Relaxed structures from a DFT study of these cases:
- Os (P63/mmc)
- pseudomorphic Os on Au(111)

They can include metastable forms and reference structures, such as a clean host or a free molecule. Learned potentials proposed many of the starting structures, and made any amorphous part.

Whole layers (Au8Os, net moment 1.2 μB), relaxed in r2SCAN+rVV10 with the first 2 atoms held:
9
Lattice="2.8996 0 0 1.4498 2.5112 0 0 0 38.6" pbc="T T F"
Au 1.45 0.837 2
Au 2.9 1.674 4.367
Au 1.45 2.511 6.729
Au 1.45 0.836 9.103
Au 2.9 1.672 11.476
Au 1.45 2.509 13.853
Au 1.45 0.834 16.224
Au 2.9 1.67 18.576
Os 1.45 2.507 20.792

Whole layers (Au8Os, net moment 1.3 μB), relaxed in r2SCAN+rVV10 with the first 2 atoms held:
9
Lattice="2.8996 0 0 1.4498 2.5112 0 0 0 38.6" pbc="T T F"
Au 1.45 0.837 2
Au 2.9 1.674 4.367
Au 0 0 6.73
Au 1.45 0.837 9.103
Au 2.901 1.674 11.477
Au 0.001 0 13.854
Au 1.451 0.837 16.225
Au 2.901 1.674 18.601
Os 1.451 0.837 20.838

Whole layers (Au8Os), relaxed in PBEsol with the first 2 atoms held:
9
Lattice="2.8872 0 0 1.4436 2.5004 0 0 0 38.4352" pbc="T T F"
Au 1.444 0.834 1.992
Au 2.887 1.667 4.349
Au 0 0 6.697
Au 1.444 0.833 9.058
Au 2.887 1.666 11.418
Au 1.444 2.499 13.782
Au 1.444 0.833 16.142
Au 2.887 1.666 18.487
Os 1.444 2.5 20.674

Whole layers (Au8Os), relaxed in rev-vdW-DF2 with the first 2 atoms held:
9
Lattice="2.9225 0 0 1.4612 2.5309 0 0 0 38.9042" pbc="T T F"
Au 1.461 0.844 2.016
Au 2.922 1.687 4.402
Au 0 0 6.781
Au 1.461 0.844 9.171
Au 2.922 1.688 11.561
Au 0 0 13.958
Au 1.461 0.844 16.348
Au 2.922 1.688 18.719
Os 2.922 0.001 20.923

Whole layers (Au8Os, net moment 0.5 μB), relaxed in RPBE with the first 2 atoms held:
9
Lattice="2.9686 0 0 1.4843 2.5709 0 0 0 39.5179" pbc="T T F"
Au 1.484 0.857 2.048
Au 2.969 1.714 4.471
Au 1.484 2.57 6.888
Au 1.484 0.854 9.317
Au 2.969 1.71 11.746
Au 1.484 2.565 14.183
Au 1.484 0.85 16.613
Au 2.969 1.707 19.02
Os 1.484 2.564 21.235

Whole layers (Au8Os2), relaxed in r2SCAN+rVV10 with the first 2 atoms held:
10
Lattice="2.8996 0 0 1.4498 2.5112 0 0 0 38.6" pbc="T T F"
Au 1.45 0.837 2
Au 2.9 1.674 4.367
Au 4.348 2.511 6.729
Au 1.447 0.836 9.101
Au 2.896 1.672 11.475
Au 4.345 2.508 13.849
Au 1.444 0.833 16.226
Au 2.894 1.67 18.6
Os 4.344 2.507 20.941
Os 1.444 0.833 22.884

Whole layers (Au8Os2), relaxed in r2SCAN+rVV10 with the first 2 atoms held:
10
Lattice="2.8996 0 0 1.4498 2.5112 0 0 0 38.6" pbc="T T F"
Au 1.45 0.837 2
Au 2.9 1.674 4.367
Au 0 0 6.73
Au 1.45 0.837 9.102
Au 2.9 1.673 11.476
Au 1.45 2.51 13.851
Au 1.45 0.836 16.224
Au 2.9 1.673 18.593
Os 1.45 2.51 20.888
Os 2.9 1.673 22.83

Whole layers (Au8Os2), relaxed in PBEsol with the first 2 atoms held:
10
Lattice="2.8872 0 0 1.4436 2.5004 0 0 0 38.4352" pbc="T T F"
Au 1.444 0.834 1.992
Au 2.887 1.667 4.349
Au 1.444 2.497 6.699
Au 1.445 0.826 9.059
Au 2.889 1.656 11.421
Au 1.446 2.487 13.784
Au 1.447 0.818 16.148
Au 2.89 1.651 18.51
Os 1.447 2.484 20.797
Os 2.89 1.651 22.741

Whole layers (Au8Os2), relaxed in rev-vdW-DF2 with the first 2 atoms held:
10
Lattice="2.9225 0 0 1.4612 2.5309 0 0 0 38.9042" pbc="T T F"
Au 1.461 0.844 2.016
Au 2.922 1.687 4.402
Au 0 0 6.781
Au 1.461 0.843 9.171
Au 2.922 1.687 11.563
Au 1.461 2.53 13.955
Au 1.461 0.842 16.347
Au 2.922 1.686 18.735
Os 1.461 2.53 21.038
Os 2.923 1.686 22.988

Whole layers (Au8Os2), relaxed in RPBE with the first 2 atoms held:
10
Lattice="2.9686 0 0 1.4843 2.5709 0 0 0 39.5179" pbc="T T F"
Au 1.484 0.857 2.048
Au 2.969 1.714 4.471
Au 2.969 0.004 6.889
Au 1.485 0.865 9.318
Au 2.97 1.726 11.75
Au 2.971 0.015 14.182
Au 1.488 0.874 16.613
Au 2.972 1.732 19.04
Os 2.972 0.018 21.359
Os 2.972 1.732 23.307

Whole layers (Au8Os3), relaxed in r2SCAN+rVV10 with the first 2 atoms held:
11
Lattice="2.8996 0 0 1.4498 2.5112 0 0 0 38.6" pbc="T T F"
Au 1.45 0.837 2
Au 2.9 1.674 4.367
Au 0.001 0 6.729
Au 1.449 0.836 9.101
Au 2.898 1.666 11.476
Au 1.45 2.493 13.848
Au 1.455 0.809 16.22
Au 2.908 1.641 18.584
Os 1.46 2.476 20.87
Os 2.91 1.639 22.882
Os 1.46 2.476 24.873

Whole layers (Au8Os3), relaxed in r2SCAN+rVV10 with the first 2 atoms held:
11
Lattice="2.8996 0 0 1.4498 2.5112 0 0 0 38.6" pbc="T T F"
Au 1.45 0.837 2
Au 2.9 1.674 4.367
Au 0.002 0.001 6.728
Au 1.453 0.838 9.102
Au 2.904 1.676 11.475
Au 0.006 0.003 13.85
Au 1.456 0.84 16.226
Au 2.905 1.677 18.586
Os 0.006 0.003 20.861
Os 2.905 1.677 22.926
Os 1.455 0.84 24.965

Whole layers (Au8Os3), relaxed in PBEsol with the first 2 atoms held:
11
Lattice="2.8872 0 0 1.4436 2.5004 0 0 0 38.4352" pbc="T T F"
Au 1.444 0.834 1.992
Au 2.887 1.667 4.349
Au 0.008 0.005 6.698
Au 1.46 0.844 9.06
Au 2.91 1.683 11.422
Au 0.026 0.02 13.784
Au 1.47 0.856 16.146
Au 2.912 1.689 18.505
Os 0.022 0.022 20.785
Os 2.909 1.689 22.802
Os 0.022 0.022 24.797

Whole layers (Au8Os3), relaxed in rev-vdW-DF2 with the first 2 atoms held:
11
Lattice="2.9225 0 0 1.4612 2.5309 0 0 0 38.9042" pbc="T T F"
Au 1.461 0.844 2.016
Au 2.922 1.687 4.402
Au 1.462 2.528 6.781
Au 1.463 0.836 9.173
Au 2.925 1.676 11.565
Au 1.465 2.516 13.957
Au 1.466 0.824 16.348
Au 2.928 1.665 18.733
Os 1.467 2.507 21.03
Os 2.928 1.663 23.049
Os 1.467 2.506 25.049

Whole layers (Au8Os3), relaxed in RPBE with the first 2 atoms held:
11
Lattice="2.9686 0 0 1.4843 2.5709 0 0 0 39.5179" pbc="T T F"
Au 1.484 0.857 2.048
Au 2.969 1.714 4.471
Au 1.485 2.57 6.888
Au 1.486 0.854 9.318
Au 2.971 1.71 11.749
Au 1.487 2.565 14.18
Au 1.487 0.85 16.61
Au 2.972 1.705 19.031
Os 1.488 2.561 21.343
Os 2.972 1.704 23.359
Os 1.488 2.561 25.355

Whole layers (Au8Os, net moment 1.2 μB), relaxed in r2SCAN+rVV10 with the first 2 atoms held:
9
Lattice="2.8996 0 0 1.4498 2.5112 0 0 0 38.6" pbc="T T F"
Au 1.45 0.837 2
Au 2.9 1.674 4.367
Au 0 0 6.729
Au 1.45 0.837 9.102
Au 2.9 1.673 11.476
Au 1.45 2.51 13.855
Au 1.45 0.836 16.198
Os 2.9 1.672 18.42
Au 1.45 2.509 20.669

Whole layers (Au8Os, net moment 1.4 μB), relaxed in r2SCAN+rVV10 with the first 2 atoms held:
9
Lattice="2.8996 0 0 1.4498 2.5112 0 0 0 38.6" pbc="T T F"
Au 1.45 0.837 2
Au 2.9 1.674 4.367
Au 4.348 2.51 6.729
Au 1.446 0.835 9.103
Au 2.894 1.671 11.477
Au 4.343 2.507 13.855
Au 1.443 0.833 16.202
Os 2.893 1.67 18.435
Au 1.443 0.833 20.7

Whole layers (Au8Os), relaxed in PBEsol with the first 2 atoms held:
9
Lattice="2.8872 0 0 1.4436 2.5004 0 0 0 38.4352" pbc="T T F"
Au 1.444 0.834 1.992
Au 2.887 1.667 4.349
Au 1.444 2.5 6.698
Au 1.444 0.832 9.058
Au 2.887 1.665 11.422
Au 1.444 2.498 13.789
Au 1.444 0.83 16.124
Os 2.887 1.663 18.322
Au 1.443 2.497 20.53

Whole layers (Au8Os), relaxed in rev-vdW-DF2 with the first 2 atoms held:
9
Lattice="2.9225 0 0 1.4612 2.5309 0 0 0 38.9042" pbc="T T F"
Au 1.461 0.844 2.016
Au 2.922 1.687 4.402
Au 0 0 6.782
Au 1.461 0.844 9.175
Au 2.922 1.688 11.573
Au 2.922 0.001 13.972
Au 1.461 0.844 16.332
Os 2.922 1.688 18.544
Au 2.922 0.001 20.772

Whole layers (Au8Os, net moment 0.4 μB), relaxed in RPBE with the first 2 atoms held:
9
Lattice="2.9686 0 0 1.4843 2.5709 0 0 0 39.5179" pbc="T T F"
Au 1.484 0.857 2.048
Au 2.969 1.714 4.471
Au 0 0 6.889
Au 1.484 0.857 9.319
Au 2.969 1.714 11.757
Au 0 0 14.197
Au 1.484 0.857 16.591
Os 2.969 1.714 18.812
Au 0 0 21.055
